Relaxed structures: InAs0.8125P0.1875/MgSe on CdS0.75Te0.25(110)

Each layer is strained to the substrate's lattice, and an alloy is one quasirandom cell.

Bulk MgSe, strained in its (110) plane (MgSe), relaxed in r2SCAN+rVV10:
{"group": "Imm2", "cell": {"a": 4.134, "b": 4.263, "c": 6.029}, "sites": [["Mg", "2b", 0, 0.5, 0.2528], ["Se", "2a", 0, 0, 0.4972]]}

A superlattice of the two layers (26 As, 32 In, 32 Mg, 6 P and 32 Se atoms), relaxed in r2SCAN:
128
Lattice="8.5263 0 0 0 12.058 0 0 0 33.6786" pbc="T T T"
As 2.132 4.519 0.996
As 6.395 4.513 1.026
As 2.132 10.54 1.023
As 6.395 10.537 1.003
In -0.001 6.015 1.173
In 4.264 6.015 1.173
In 4.268 12.036 1.16
In 8.522 12.036 1.16
As 4.273 1.573 3.235
As 8.516 1.573 3.235
In 2.132 3.095 3.199
As 4.27 7.631 3.236
As 8.519 7.631 3.236
In 6.395 9.18 3.247
In 6.395 3.133 3.259
In 2.132 9.165 3.263
In 0.001 0.006 5.355
In 4.262 0.006 5.355
As 2.132 4.59 5.355
P 6.395 4.589 5.366
In 4.306 6.071 5.355
In 8.484 6.071 5.355
P 2.132 10.623 5.367
P 6.395 10.625 5.361
As 4.272 1.563 7.478
As 8.517 1.563 7.478
In 2.132 3.076 7.496
In 6.395 3.112 7.459
As 4.269 7.615 7.481
As 8.52 7.615 7.481
In 2.132 9.142 7.456
In 6.395 9.152 7.458
In 4.269 0.086 9.649
In 8.52 0.086 9.649
As 6.395 4.587 9.649
In 4.266 6.126 9.649
In 8.524 6.125 9.649
As 2.132 10.615 9.648
As 6.395 10.614 9.648
As 2.132 4.59 9.65
As 4.272 1.563 11.819
As 8.517 1.563 11.819
In 2.132 3.08 11.807
In 6.395 3.116 11.841
As 4.269 7.614 11.817
As 8.521 7.614 11.817
In 2.132 9.146 11.842
In 6.395 9.155 11.839
As 2.132 4.606 13.944
P 6.395 4.602 13.932
P 2.132 10.635 13.929
P 6.395 10.637 13.931
In 0.001 0.026 13.959
In 4.263 0.026 13.959
In 4.307 6.094 13.963
In 8.483 6.094 13.963
In 6.395 3.002 15.917
In 2.132 9.035 15.912
In 6.395 9.056 15.928
In 2.132 2.959 15.972
As 4.278 1.486 16.139
As 8.511 1.486 16.139
As 4.272 7.554 16.138
As 8.518 7.554 16.138
Se 2.132 4.499 18.204
Se 6.395 4.5 18.178
Mg 0 5.985 18.192
Mg 4.263 5.985 18.192
Se 2.132 10.527 18.182
Se 6.395 10.528 18.203
Mg 4.266 12.006 18.208
Mg 8.523 12.006 18.208
Mg 6.395 2.931 20.238
Mg 2.132 8.957 20.238
Mg 6.395 8.951 20.248
Se 0 1.473 20.277
Se 4.263 1.473 20.277
Mg 2.132 2.931 20.256
Se 0.001 7.496 20.273
Se 4.262 7.496 20.273
Se 2.132 4.485 22.309
Se 6.395 4.483 22.298
Mg 0 5.953 22.326
Mg 4.263 5.953 22.326
Se 2.132 10.511 22.297
Se 6.395 10.511 22.301
Mg 0 11.982 22.326
Mg 4.264 11.982 22.326
Se 0 1.471 24.381
Se 4.264 1.471 24.381
Mg 2.132 2.942 24.37
Mg 6.395 2.944 24.366
Se 0 7.502 24.381
Se 4.263 7.502 24.381
Mg 2.132 8.973 24.366
Mg 6.395 8.973 24.368
Se 2.132 4.486 26.429
Se 6.395 4.485 26.429
Mg 0 5.958 26.44
Mg 4.263 5.958 26.44
Se 2.132 10.513 26.429
Se 6.395 10.514 26.429
Mg 0 11.985 26.44
Mg 4.263 11.985 26.44
Se 0 1.466 28.504
Se 4.264 1.466 28.504
Mg 2.132 2.935 28.482
Mg 6.395 2.937 28.488
Se 0 7.497 28.504
Se 4.263 7.497 28.504
Mg 2.132 8.967 28.488
Mg 6.395 8.967 28.486
Se 2.132 4.481 30.532
Se 6.395 4.479 30.546
Se 2.132 10.508 30.547
Se 6.395 10.508 30.542
Mg 0 5.937 30.554
Mg 4.263 5.937 30.554
Mg 0 11.966 30.555
Mg 4.263 11.966 30.555
Se 0 1.488 32.597
Se 4.263 1.488 32.597
Mg 2.132 2.967 32.611
Mg 6.395 2.967 32.63
Se 0.001 7.511 32.6
Se 4.262 7.511 32.6
Mg 2.132 8.993 32.63
Mg 6.395 8.986 32.618
